Relaxed point defects in Sc2BeS4 (Pnma)

Each is one defect in a periodic cell, named by the atoms that it adds and removes. Nearby atoms may have rearranged, and its site needn't be the most stable one. Unless it was free, the lattice is the bulk crystal's, which may come from another functional.

S in place of one Be atom (Be15S65Sc32, charge -4), loosely relaxed in r2SCAN:
112
Lattice="0 -7.3674 -11.7348 0 7.3674 -11.7348 12.6595 -7.3674 0" pbc="T T T"
Sc 3.28 -1.855 -23.377
Be 11.57 -5.527 -21.124
Sc 6.312 -3.636 -20.547
Be 1.094 -1.796 -19.989
S 5.202 -5.525 -19.16
S 2.067 -3.517 -19.158
S 11.779 -9.211 -19.142
S 8.427 -7.503 -19.06
S 8.424 -3.55 -19.06
S 2.012 -0.101 -19.088
S 11.527 -5.527 -19.029
S 5.53 -1.836 -18.957
Be 7.465 -1.87 -18.146
Sc 3.312 -1.8 -17.686
Sc 12.656 -7.373 -17.607
Sc 9.352 -5.526 -17.644
Be 5.202 -5.526 -17.08
S 7.187 -5.527 -16.281
S 4.227 -3.814 -16.255
S 1.14 -1.858 -16.22
S 4.233 0.145 -16.165
S 10.551 -7.212 -16.103
S 10.553 -3.842 -16.102
S 7.461 -1.854 -16.065
S 0.84 1.841 -16.054
Be 11.532 -5.528 -15.23
Sc 9.613 -9.193 -14.677
Sc 6.293 -7.329 -14.689
Sc 3.082 -5.525 -14.7
Sc 6.289 -3.723 -14.688
Sc 9.615 -1.862 -14.679
Sc 6.315 -0.019 -14.67
Sc 3.01 1.84 -14.65
Be 1.14 -1.861 -14.134
S 5.185 -5.529 -13.445
S 11.811 -9.221 -13.336
S 2.092 -7.515 -13.252
S 11.811 -1.835 -13.335
S 2.079 -0.143 -13.287
S 5.206 1.842 -13.28
S 2.079 3.823 -13.286
S 11.507 -12.897 -13.17
S 8.413 -10.9 -13.174
S 8.407 -7.503 -13.165
S 11.525 -5.529 -13.165
S 2.092 -3.54 -13.25
S 8.405 -3.547 -13.167
S 8.414 -0.155 -13.175
S 5.464 -9.197 -13.129
S 5.463 -1.852 -13.127
Be 7.431 -9.191 -12.315
Be 7.429 -1.862 -12.314
Sc 0.011 -3.691 -11.762
Sc 0.013 0.002 -11.796
Sc 0.015 3.677 -11.797
Sc 9.353 1.839 -11.743
Sc 9.363 -5.523 -11.647
Sc 3.279 -1.836 -11.643
Be 5.241 1.84 -11.193
S 5.239 -5.526 -10.514
S 1.006 -1.821 -10.349
S 4.259 0.199 -10.336
S 7.197 1.84 -10.343
S 4.26 3.481 -10.335
S 1.007 5.504 -10.348
S 10.574 -11.211 -10.246
S 7.479 -9.211 -10.237
S 10.682 -7.265 -10.247
S 0.869 -5.528 -10.222
S 10.688 -3.788 -10.249
S 7.474 -1.839 -10.236
S 10.573 0.153 -10.241
S 0.895 1.84 -10.238
S 3.924 -7.939 -9.783
S 7.988 -5.528 -9.757
S 3.927 -3.109 -9.78
Be 11.592 -5.527 -9.396
Sc 6.254 -7.24 -9
Sc 3.27 -5.525 -9.048
Sc 6.258 -3.816 -9.001
Sc 9.617 -9.173 -8.824
Sc 9.613 -1.89 -8.824
Sc 6.311 -0.046 -8.811
Sc 3.038 1.842 -8.817
Be 1.094 -1.891 -8.255
S 11.78 -9.213 -7.406
S 2.07 -0.171 -7.425
S 8.418 -7.574 -7.262
S 5.208 -5.526 -7.332
S 11.539 -5.529 -7.308
S 2.009 -3.584 -7.35
S 8.414 -3.478 -7.264
S 5.529 -1.851 -7.224
Be 7.464 -1.815 -6.413
Sc 9.311 -5.521 -5.965
Sc 12.654 -11.049 -5.871
Sc 12.654 -7.367 -5.883
Sc 12.653 -3.69 -5.884
Sc 3.313 -1.888 -5.948
Be 5.213 -5.528 -5.302
S 7.192 -5.527 -4.465
S 1.141 -1.83 -4.486
S 4.227 0.13 -4.519
S 10.554 -7.213 -4.392
S 4.235 -3.832 -4.43
S 10.558 -3.839 -4.388
S 7.462 -1.829 -4.331
S 0.842 1.839 -4.341
Be 11.524 -5.528 -3.525
Sc 6.318 -3.664 -2.938
Be 1.14 -1.829 -2.4
Sc 0.01 0.001 -0.026

S in place of one Be atom (Be15S65Sc32, charge +1, atomic moments summing to 0.7 μB), loosely relaxed in r2SCAN:
112
Lattice="0 -7.3674 -11.7348 0 7.3674 -11.7348 12.6595 -7.3674 0" pbc="T T T"
Be 11.555 -5.541 -21.103
Sc 6.351 -3.704 -20.554
Be 1.133 -1.839 -19.996
S 11.814 -9.202 -19.194
S 5.199 -5.52 -19.155
S 2.13 -0.146 -19.161
S 8.447 -3.565 -19.055
S 2.091 -3.524 -19.115
S 8.431 -7.539 -19.049
S 11.542 -5.521 -19.019
S 5.513 -1.912 -18.912
Be 7.508 -1.912 -18.126
Sc 9.366 -5.552 -17.637
Sc 12.62 -3.671 -17.574
Sc 3.285 -1.832 -17.58
Sc 0.016 0.003 -17.638
Be 5.199 -5.506 -17.078
S 7.18 -5.512 -16.279
S 4.232 -3.828 -16.193
S 1.123 -1.833 -16.212
S 4.252 0.147 -16.173
S 10.587 -7.229 -16.112
S 10.551 -3.856 -16.086
S 7.492 -1.832 -16.064
S 0.859 1.841 -16.078
Be 11.556 -5.541 -15.253
Sc 6.308 -7.355 -14.783
Sc 9.648 -9.209 -14.683
Sc 2.965 -5.507 -14.697
Sc 6.343 -3.66 -14.715
Sc 9.649 -1.848 -14.662
Sc 6.335 -0.002 -14.651
Sc 3.022 1.807 -14.665
Be 1.122 -1.836 -14.118
S 5.155 -5.474 -13.427
S 11.81 -9.201 -13.291
S 11.809 -1.838 -13.271
S 5.197 1.845 -13.267
S 2.048 3.802 -13.27
S 8.417 -10.884 -13.158
S 2.117 -7.531 -13.237
S 8.381 -7.499 -13.183
S 11.573 -5.527 -13.163
S 8.401 -3.558 -13.155
S 2.087 -3.526 -13.249
S 2.101 -0.159 -13.242
S 11.538 -12.891 -13.146
S 5.474 -9.192 -13.142
S 5.471 -1.849 -13.133
S 8.419 -0.174 -13.149
Be 7.443 -9.211 -12.286
Be 7.424 -1.861 -12.292
Sc 9.442 -5.552 -11.84
Sc 9.363 1.829 -11.766
Sc 3.284 5.397 -11.813
Sc 0.014 -7.359 -11.742
Sc 0.011 -3.677 -11.75
Sc 12.65 -3.678 -11.715
Sc 3.322 -1.873 -11.682
Sc 0.036 -0.01 -11.738
S 5.838 -6.586 -11.324
Be 5.213 1.836 -11.186
S 7.19 1.838 -10.368
S 10.571 -7.229 -10.256
S 1.112 -1.838 -10.326
S 4.239 0.163 -10.31
S 4.251 3.528 -10.31
S 1.174 5.536 -10.348
S 10.58 -11.223 -10.245
S 7.461 -9.191 -10.177
S 4.285 -7.312 -10.176
S 7.249 -5.562 -10.204
S 0.87 -5.527 -10.195
S 10.538 -3.865 -10.249
S 4.173 -3.738 -10.214
S 7.432 -1.866 -10.205
S 10.581 0.143 -10.242
S 0.839 1.85 -10.179
Be 11.526 -5.543 -9.366
Sc 9.673 -9.251 -8.844
Sc 2.993 -5.363 -8.757
Sc 6.176 -3.593 -8.761
Sc 9.619 -1.856 -8.835
Sc 6.332 0.01 -8.821
Sc 3.012 1.837 -8.791
Sc 6.413 -7.443 -8.54
Be 1.099 -1.816 -8.246
S 11.796 -9.203 -7.417
S 5.184 -5.524 -7.373
S 2.074 -0.144 -7.37
S 11.505 -5.518 -7.281
S 8.373 -3.563 -7.342
S 2.047 -3.503 -7.334
S 8.5 -7.572 -7.23
S 5.468 -1.78 -7.202
Be 7.458 -1.853 -6.437
Sc 12.636 -7.359 -5.875
Sc 9.354 -5.488 -5.855
Sc 12.65 -3.665 -5.899
Sc 3.281 -1.831 -5.829
Be 5.205 -5.514 -5.288
S 7.181 -5.528 -4.478
S 1.106 -1.823 -4.453
S 4.209 0.173 -4.484
S 4.234 -3.83 -4.425
S 10.574 -3.817 -4.365
S 7.477 -1.858 -4.355
S 10.561 -7.204 -4.348
S 0.829 1.857 -4.342
Be 11.534 -5.517 -3.494
Sc 6.333 -3.693 -2.939
Be 1.106 -1.833 -2.377

S in place of one Be atom (Be15S65Sc32, charge +3, atomic moments summing to 0.7 μB), loosely relaxed in r2SCAN:
112
Lattice="0 -7.3674 -11.7348 0 7.3674 -11.7348 12.6595 -7.3674 0" pbc="T T T"
Be 11.545 -5.526 -21.094
Sc 6.326 -3.705 -20.54
Be 1.14 -1.888 -20.009
S 11.827 -9.191 -19.21
S 5.193 -5.525 -19.121
S 2.094 -3.544 -19.094
S 2.129 -0.194 -19.117
S 8.417 -7.496 -19.038
S 11.527 -5.529 -19.017
S 8.413 -3.561 -19.037
S 5.466 -1.873 -18.963
Be 7.463 -1.902 -18.153
Sc 12.641 -7.367 -17.611
Sc 9.362 -5.53 -17.609
Sc 12.642 -3.689 -17.613
Sc 3.301 -1.882 -17.54
Be 5.203 -5.527 -17.035
S 7.165 -5.528 -16.189
S 1.106 -1.851 -16.214
S 4.255 0.135 -16.184
S 10.572 -7.222 -16.094
S 4.225 -3.868 -16.118
S 10.572 -3.834 -16.097
S 7.476 -1.826 -16.077
S 0.867 1.84 -16.09
Be 11.56 -5.527 -15.25
Sc 9.654 -9.209 -14.652
Sc 6.378 -7.45 -14.738
Sc 2.78 -5.527 -14.737
Sc 6.38 -3.607 -14.736
Sc 9.653 -1.852 -14.652
Sc 6.331 0.015 -14.652
Sc 3.043 1.844 -14.724
Be 1.069 -1.837 -14.143
S 11.799 -9.206 -13.271
S 2.09 -7.543 -13.266
S 5.012 -5.525 -13.321
S 2.09 -3.51 -13.264
S 11.797 -1.841 -13.271
S 2.036 -0.107 -13.311
S 5.183 1.839 -13.263
S 2.032 3.79 -13.312
S 11.584 -5.523 -13.158
S 11.538 -12.891 -13.136
S 8.413 -10.884 -13.141
S 5.478 -9.191 -13.12
S 8.37 -7.488 -13.145
S 8.37 -3.568 -13.145
S 5.477 -1.868 -13.119
S 8.411 -0.175 -13.142
Be 7.448 -9.211 -12.267
Be 7.446 -1.848 -12.266
Sc 3.264 -1.685 -11.868
Sc 3.264 5.365 -11.873
Sc 9.445 -5.529 -11.803
Sc 9.35 1.835 -11.76
Sc 0.01 -7.368 -11.736
Sc 0.007 -3.677 -11.736
Sc 12.654 -3.685 -11.71
Sc 0 0.008 -11.713
S 5.192 -5.525 -11.308
Be 5.219 1.841 -11.178
S 4.242 -7.119 -10.368
S 4.24 -3.932 -10.368
S 1.209 -1.849 -10.355
S 7.182 1.841 -10.358
S 1.212 5.536 -10.356
S 4.237 0.144 -10.313
S 4.236 3.538 -10.314
S 10.58 -11.215 -10.24
S 7.429 -9.183 -10.183
S 10.574 -7.226 -10.234
S 0.887 -5.522 -10.183
S 10.573 -3.829 -10.233
S 7.431 -1.872 -10.183
S 10.584 0.159 -10.239
S 0.852 1.845 -10.171
S 7.566 -5.528 -10.001
Be 11.536 -5.527 -9.359
Sc 9.646 -9.265 -8.843
Sc 9.649 -1.795 -8.842
Sc 6.328 0.019 -8.804
Sc 3.02 1.84 -8.777
Sc 6.427 -7.407 -8.625
Sc 2.888 -5.529 -8.605
Sc 6.427 -3.646 -8.625
Be 1.137 -1.796 -8.273
S 11.825 -9.231 -7.474
S 5.175 -5.526 -7.395
S 2.13 -3.491 -7.385
S 2.092 -0.14 -7.357
S 11.487 -5.527 -7.283
S 8.477 -7.569 -7.247
S 8.477 -3.488 -7.246
S 5.468 -1.813 -7.227
Be 7.465 -1.786 -6.418
Sc 12.608 -7.395 -5.915
Sc 12.613 -3.658 -5.919
Sc 9.363 -5.527 -5.831
Sc 3.3 -1.803 -5.808
Be 5.208 -5.527 -5.305
S 7.175 -5.531 -4.485
S 1.105 -1.837 -4.481
S 4.258 -3.819 -4.449
S 4.223 0.183 -4.384
S 0.768 1.842 -4.377
S 10.556 -7.229 -4.34
S 10.558 -3.822 -4.345
S 7.478 -1.866 -4.342
Be 11.492 -5.525 -3.475
Sc 6.335 -3.71 -2.916
Be 1.067 -1.846 -2.409

S in place of one Be atom (Be15S65Sc32, charge -1, atomic moments summing to 0.7 μB), loosely relaxed in r2SCAN:
112
Lattice="0 -7.3674 -11.7348 0 7.3674 -11.7348 12.6595 -7.3674 0" pbc="T T T"
Be 11.571 -5.534 -21.105
Sc 6.333 -3.675 -20.535
Be 1.077 -1.798 -19.968
S 5.205 -5.523 -19.153
S 11.786 -9.212 -19.134
S 2.099 -3.489 -19.144
S 8.457 -3.536 -19.063
S 8.438 -7.508 -19.049
S 11.545 -5.538 -19.017
S 2.013 -0.096 -19.041
S 5.561 -1.872 -18.891
Be 7.526 -1.86 -18.137
Sc 12.621 -7.378 -17.561
Sc 9.361 -5.511 -17.642
Sc 3.311 -1.821 -17.589
Be 5.222 -5.52 -17.071
S 7.198 -5.514 -16.264
S 4.253 -3.819 -16.216
S 1.136 -1.852 -16.197
S 4.247 0.167 -16.183
S 10.548 -7.191 -16.081
S 10.584 -3.828 -16.117
S 7.495 -1.837 -16.066
S 0.856 1.843 -16.046
Be 11.548 -5.505 -15.226
Sc 9.634 -9.203 -14.684
Sc 6.315 -7.321 -14.689
Sc 3.094 -5.516 -14.679
Sc 6.334 -3.696 -14.682
Sc 9.651 -1.844 -14.691
Sc 6.343 0.006 -14.685
Sc 3.031 1.859 -14.646
Be 1.136 -1.844 -14.114
S 5.228 -5.488 -13.351
S 11.818 -9.209 -13.302
S 2.07 -7.514 -13.284
S 2.108 -3.53 -13.25
S 11.823 -1.851 -13.32
S 2.1 -0.143 -13.259
S 5.221 1.848 -13.284
S 11.533 -12.884 -13.164
S 8.42 -10.894 -13.178
S 5.479 -9.214 -13.155
S 8.418 -7.514 -13.172
S 8.435 -3.524 -13.175
S 8.435 -0.142 -13.182
S 2.118 3.857 -13.24
S 11.542 -5.521 -13.149
S 5.492 -1.828 -13.141
Be 7.439 -9.2 -12.316
Be 7.457 -1.838 -12.316
Sc 0.025 -3.681 -11.762
Sc 0.017 0.005 -11.761
Sc 9.366 1.849 -11.762
Sc 0.018 3.685 -11.762
Sc 3.32 -9.139 -11.702
Sc 9.351 -5.52 -11.74
Sc 3.329 -1.844 -11.709
Be 5.241 1.836 -11.198
S 4.469 -6.767 -10.98
S 7.205 1.851 -10.356
S 1.117 -1.834 -10.35
S 4.262 0.168 -10.321
S 4.268 3.507 -10.345
S 1.068 5.539 -10.338
S 10.601 -11.208 -10.243
S 7.455 -9.203 -10.225
S 10.609 -7.22 -10.243
S 0.884 -5.54 -10.214
S 7.388 -5.511 -10.208
S 10.609 -3.824 -10.242
S 4.197 -3.612 -10.163
S 7.484 -1.82 -10.232
S 10.584 0.161 -10.245
S 0.873 1.848 -10.208
S 3.962 -8.012 -9.453
Be 11.565 -5.519 -9.377
Sc 3.113 -5.489 -8.908
Sc 6.344 -3.682 -8.861
Sc 9.66 -9.201 -8.842
Sc 6.386 -7.329 -8.826
Sc 9.642 -1.849 -8.833
Sc 6.342 -0.002 -8.813
Sc 3.039 1.856 -8.815
Be 1.13 -1.863 -8.266
S 11.818 -9.218 -7.43
S 5.214 -5.518 -7.437
S 2.082 -3.56 -7.394
S 2.096 -0.159 -7.407
S 8.451 -7.537 -7.294
S 11.55 -5.526 -7.292
S 8.434 -3.508 -7.294
S 5.513 -1.831 -7.248
Be 7.472 -1.824 -6.426
Sc 9.367 -5.509 -5.909
Sc 0.018 -3.695 -5.887
Sc 3.323 -1.856 -5.907
Sc 0.014 -0.003 -5.884
Sc 0.018 3.675 -5.878
Be 5.216 -5.527 -5.338
S 7.19 -5.524 -4.521
S 4.249 -3.84 -4.466
S 1.152 -1.849 -4.494
S 4.247 0.146 -4.493
S 10.581 -7.21 -4.385
S 10.586 -3.832 -4.376
S 7.475 -1.829 -4.345
S 0.871 1.837 -4.337
Be 11.56 -5.524 -3.517
Sc 6.339 -3.678 -2.964
Be 1.135 -1.851 -2.406
Sc 12.652 -7.367 -0.04

S in place of one Be atom (Be15S65Sc32, charge -3, atomic moments summing to 0.7 μB), loosely relaxed in r2SCAN:
112
Lattice="0 -7.3674 -11.7348 0 7.3674 -11.7348 12.6595 -7.3674 0" pbc="T T T"
Be 11.557 -5.528 -21.119
Sc 6.323 -3.641 -20.549
Be 1.094 -1.819 -19.99
S 5.209 -5.526 -19.165
S 11.785 -9.213 -19.146
S 8.432 -7.517 -19.058
S 2.076 -3.522 -19.148
S 8.428 -3.537 -19.057
S 2.023 -0.128 -19.086
S 11.533 -5.527 -19.025
S 5.526 -1.826 -18.964
Be 7.468 -1.852 -18.153
Sc 9.355 -5.525 -17.652
Sc 3.32 -1.818 -17.658
Sc 12.653 -7.375 -17.603
Be 5.213 -5.526 -17.088
S 7.197 -5.526 -16.293
S 4.239 -3.82 -16.251
S 1.141 -1.855 -16.216
S 4.241 0.143 -16.162
S 10.557 -7.211 -16.106
S 10.559 -3.842 -16.105
S 7.471 -1.844 -16.073
S 0.848 1.84 -16.063
Be 11.54 -5.527 -15.236
Sc 9.624 -9.203 -14.682
Sc 6.313 -7.333 -14.703
Sc 3.099 -5.527 -14.692
Sc 6.314 -3.721 -14.701
Sc 9.623 -1.853 -14.683
Sc 6.326 -0.019 -14.665
Sc 3.02 1.841 -14.657
Be 1.136 -1.862 -14.13
S 5.224 -5.529 -13.45
S 11.815 -9.22 -13.324
S 11.814 -1.835 -13.324
S 2.076 -0.141 -13.285
S 5.207 1.841 -13.276
S 2.076 3.821 -13.283
S 11.517 -12.896 -13.163
S 8.418 -10.896 -13.164
S 2.102 -7.515 -13.245
S 8.421 -7.513 -13.178
S 11.542 -5.529 -13.167
S 2.101 -3.54 -13.246
S 8.419 -3.54 -13.177
S 8.419 -0.158 -13.164
S 5.473 -9.193 -13.131
S 5.473 -1.86 -13.13
Be 7.439 -9.188 -12.309
Be 7.439 -1.865 -12.309
Sc 0.01 -3.689 -11.756
Sc 0.008 0.003 -11.782
Sc 0.009 3.676 -11.783
Sc 3.289 -9.244 -11.686
Sc 9.368 -5.526 -11.695
Sc 3.289 -1.811 -11.695
Sc 9.359 1.839 -11.742
Be 5.242 1.84 -11.189
S 4.867 -5.497 -10.511
S 1.045 -1.821 -10.348
S 4.26 0.189 -10.333
S 7.2 1.84 -10.344
S 4.262 3.489 -10.331
S 1.042 5.503 -10.347
S 10.575 -11.205 -10.241
S 7.464 -9.191 -10.228
S 10.664 -7.253 -10.245
S 0.855 -5.527 -10.215
S 10.666 -3.803 -10.248
S 7.463 -1.86 -10.228
S 10.573 0.148 -10.238
S 0.888 1.841 -10.229
S 3.998 -7.867 -9.856
S 7.816 -5.529 -9.922
S 3.996 -3.186 -9.854
Be 11.585 -5.527 -9.388
Sc 6.249 -7.24 -8.953
Sc 6.253 -3.811 -8.951
Sc 3.133 -5.528 -8.898
Sc 9.616 -9.17 -8.827
Sc 9.615 -1.892 -8.828
Sc 6.322 -0.043 -8.813
Sc 3.039 1.841 -8.815
Be 1.094 -1.868 -8.256
S 11.786 -9.209 -7.411
S 2.021 -3.56 -7.35
S 2.078 -0.166 -7.413
S 8.408 -7.546 -7.283
S 5.2 -5.526 -7.317
S 11.538 -5.528 -7.3
S 8.407 -3.509 -7.284
S 5.525 -1.859 -7.229
Be 7.468 -1.835 -6.421
Sc 12.653 -11.046 -5.867
Sc 9.322 -5.526 -5.944
Sc 3.318 -1.874 -5.921
Sc -0.001 0.003 -5.88
Sc -0.001 3.677 -5.881
Be 5.227 -5.528 -5.282
S 7.2 -5.527 -4.453
S 1.141 -1.83 -4.479
S 4.238 0.133 -4.52
S 10.564 -7.213 -4.384
S 4.244 -3.831 -4.426
S 10.566 -3.841 -4.385
S 7.472 -1.841 -4.34
S 0.854 1.84 -4.334
Be 11.537 -5.527 -3.518
Sc 6.329 -3.666 -2.93
Be 1.137 -1.825 -2.394
Sc 0.009 0.001 -0.02

S in place of one Sc atom (Be16S65Sc31, charge +1), relaxed in r2SCAN:
112
Lattice="0 -7.3674 -11.7348 0 7.3674 -11.7348 12.6595 -7.3674 0" pbc="T T T"
Be 11.553 -5.545 -21.106
Sc 6.333 -3.682 -20.521
Be 1.062 -1.769 -19.985
S 2.059 -3.483 -19.169
S 11.78 -9.197 -19.136
S 8.445 -7.512 -19.061
S 5.189 -5.526 -19.123
S 2.073 -0.128 -19.104
S 11.528 -5.529 -19.019
S 8.421 -3.528 -19.026
S 5.481 -1.839 -18.979
Be 7.451 -1.839 -18.154
Sc 12.654 -7.359 -17.586
Sc 9.351 -5.515 -17.613
Sc 3.301 -1.837 -17.602
Sc 0 3.681 -17.602
Be 5.195 -5.533 -17.036
S 7.172 -5.531 -16.227
S 4.231 -3.834 -16.177
S 1.131 -1.847 -16.203
S 4.233 0.153 -16.175
S 10.565 -7.203 -16.092
S 10.584 -3.819 -16.08
S 7.46 -1.841 -16.067
S 0.851 1.846 -16.046
Be 11.545 -5.519 -15.223
Sc 9.641 -9.213 -14.695
Sc 6.333 -7.367 -14.675
Sc 6.33 -3.689 -14.667
Sc 9.617 -1.829 -14.677
Sc 6.32 0.002 -14.671
Sc 3.02 1.844 -14.65
Sc 3.024 -5.489 -14.649
Be 1.118 -1.838 -14.117
S 11.807 -9.222 -13.286
S 5.194 -5.534 -13.265
S 5.196 1.845 -13.266
S 8.422 -10.904 -13.17
S 1.988 -7.482 -13.158
S 8.422 -7.531 -13.167
S 2.089 -3.523 -13.238
S 8.421 -3.528 -13.163
S 11.825 -1.734 -13.205
S 2.085 -0.152 -13.24
S 8.41 -0.148 -13.162
S 2.077 3.859 -13.237
S 11.585 -12.992 -13.09
S 5.473 -9.21 -13.127
S 11.531 -5.512 -13.138
S 5.476 -1.845 -13.118
Be 7.448 -9.209 -12.289
Be 7.444 -1.844 -12.291
Sc 9.344 -5.536 -11.757
Sc 9.333 1.847 -11.76
Sc 3.329 -9.214 -11.715
S 0.001 -7.365 -11.73
Sc 0.008 -3.684 -11.745
Sc 12.65 -3.688 -11.731
Sc 3.314 -1.833 -11.716
Sc 0.001 -0.001 -11.735
Be 5.216 -5.526 -11.18
Be 5.212 1.84 -11.182
S 7.183 -5.525 -10.354
S 1.069 5.629 -10.379
S 4.248 -7.223 -10.308
S 0.834 -5.636 -10.264
S 4.238 -3.842 -10.308
S 1.128 -1.861 -10.332
S 10.68 0.11 -10.314
S 4.239 0.161 -10.305
S 7.188 1.841 -10.346
S 4.237 3.536 -10.303
S 10.583 -11.228 -10.233
S 7.462 -9.214 -10.205
S 10.574 -7.218 -10.233
S 10.571 -3.846 -10.234
S 7.463 -1.836 -10.205
S 0.853 1.853 -10.185
Be 11.542 -5.532 -9.355
Sc 9.64 -9.214 -8.819
Sc 6.339 -7.37 -8.798
Sc 3.042 -5.542 -8.792
Sc 6.33 -3.683 -8.803
Sc 9.632 -1.886 -8.82
Sc 6.328 0.002 -8.796
Sc 3.02 1.843 -8.776
Be 1.115 -1.851 -8.248
S 11.809 -9.215 -7.422
S 5.197 -5.528 -7.404
S 2.076 -3.551 -7.391
S 2.094 -0.167 -7.379
S 8.427 -7.523 -7.294
S 11.529 -5.523 -7.27
S 8.428 -3.537 -7.29
S 5.488 -1.838 -7.246
Be 7.464 -1.836 -6.434
Sc 9.363 -5.534 -5.867
Sc 3.308 -1.854 -5.857
Sc 0.006 -0.006 -5.883
Sc 0 3.68 -5.868
Be 5.208 -5.532 -5.315
S 7.18 -5.531 -4.494
S 1.13 -1.839 -4.451
S 10.587 -7.242 -4.364
S 4.238 -3.842 -4.445
S 4.216 0.142 -4.409
S 10.601 -3.885 -4.301
S 7.47 -1.844 -4.347
S 0.879 1.828 -4.332
Be 11.597 -5.598 -3.484
Sc 6.326 -3.692 -2.95
Be 1.106 -1.823 -2.363

S in place of one Sc atom (Be16S65Sc31, charge -1), loosely relaxed in r2SCAN:
112
Lattice="0 -7.3674 -11.7348 0 7.3674 -11.7348 12.6595 -7.3674 0" pbc="T T T"
Be 11.47 -5.491 -21.185
Sc 6.321 -3.672 -20.555
Be 1.09 -1.97 -20.052
S 11.829 -9.197 -19.187
S 2.207 -0.346 -19.207
S 5.195 -5.513 -19.129
S 11.529 -5.519 -19.059
S 2.106 -3.567 -19.092
S 8.413 -3.548 -19.055
S 8.41 -7.488 -19.033
S 5.518 -1.832 -18.966
Be 7.483 -1.877 -18.135
Sc 12.603 -7.333 -17.629
Sc 9.357 -5.491 -17.642
Sc 0.007 -3.662 -17.61
Sc 3.432 -1.927 -17.516
Be 5.221 -5.567 -17.04
S 1.171 -1.784 -16.268
S 7.186 -5.535 -16.208
S 4.281 0.16 -16.207
S 10.573 -7.203 -16.132
S 4.259 -3.877 -16.144
S 10.587 -3.822 -16.13
S 7.445 -1.863 -16.058
S 0.861 1.84 -16.102
Be 11.553 -5.503 -15.26
Sc 9.621 -9.204 -14.687
Sc 6.303 -7.362 -14.668
Sc 9.648 -1.844 -14.711
Sc 3.025 1.813 -14.683
Sc 2.994 -5.547 -14.628
Sc 6.34 -3.707 -14.623
Sc 6.325 -0.006 -14.644
Be 1.135 -1.809 -14.152
S 11.81 -9.152 -13.357
S 2.056 -3.522 -13.277
S 11.783 -1.829 -13.3
S 2.116 -0.157 -13.254
S 5.171 1.839 -13.254
S 2.05 3.819 -13.28
S 11.445 -12.867 -13.198
S 8.395 -10.856 -13.154
S 2.065 -7.522 -13.227
S 8.409 -7.506 -13.174
S 5.171 -5.548 -13.219
S 11.523 -5.524 -13.172
S 8.427 -3.531 -13.161
S 8.411 -0.176 -13.165
S 5.459 -9.173 -13.064
S 5.472 -1.85 -13.118
Be 7.445 -9.175 -12.264
Be 7.435 -1.852 -12.284
Sc 12.59 -11.039 -11.772
Sc 9.352 -5.531 -11.758
Sc 12.618 -3.681 -11.765
Sc 0.032 0.006 -11.763
Sc 9.291 1.848 -11.784
Sc 3.24 5.456 -11.762
Sc 12.591 -14.644 -11.74
Sc 3.308 -1.943 -11.66
Be 5.18 1.827 -11.172
Be 5.206 -5.432 -11.127
S 7.182 -5.529 -10.365
S 7.148 1.848 -10.361
S 1.096 5.534 -10.368
S 10.471 -11.171 -10.281
S 0.679 -5.443 -10.31
S 4.253 -3.83 -10.28
S 1.094 -1.833 -10.34
S 4.227 0.137 -10.302
S 10.491 0.166 -10.259
S 4.218 3.526 -10.306
S 7.45 -9.17 -10.185
S 4.294 -7.344 -10.176
S 10.58 -7.207 -10.248
S 10.561 -3.834 -10.237
S 7.456 -1.834 -10.206
S 0.848 1.866 -10.202
Be 11.545 -5.52 -9.368
Sc 9.657 -9.22 -8.846
S 3.005 -6.407 -8.835
Sc 6.293 -3.693 -8.784
Sc 9.617 -1.82 -8.83
Sc 6.315 -0.002 -8.798
Sc 3.012 1.814 -8.784
Sc 6.467 -7.292 -8.658
Be 1.125 -1.855 -8.232
S 11.796 -9.184 -7.435
S 2.086 -3.502 -7.385
S 2.072 -0.127 -7.373
S 5.596 -5.482 -7.267
S 11.523 -5.501 -7.28
S 8.47 -3.458 -7.289
S 8.532 -7.581 -7.23
S 5.481 -1.819 -7.233
Be 7.445 -1.811 -6.421
Sc 12.645 -7.357 -5.871
Sc 9.319 -5.474 -5.899
Sc 0.063 -3.656 -5.949
Sc 3.255 -1.9 -5.909
Be 5.336 -5.498 -5.265
S 1.114 -1.825 -4.462
S 10.552 -7.193 -4.384
S 4.262 -3.842 -4.431
S 10.571 -3.797 -4.392
S 4.224 0.143 -4.432
S 7.266 -5.508 -4.336
S 7.437 -1.832 -4.328
S 0.836 1.862 -4.321
Be 11.509 -5.504 -3.523
Sc 6.297 -3.669 -2.898
Be 1.083 -1.829 -2.39
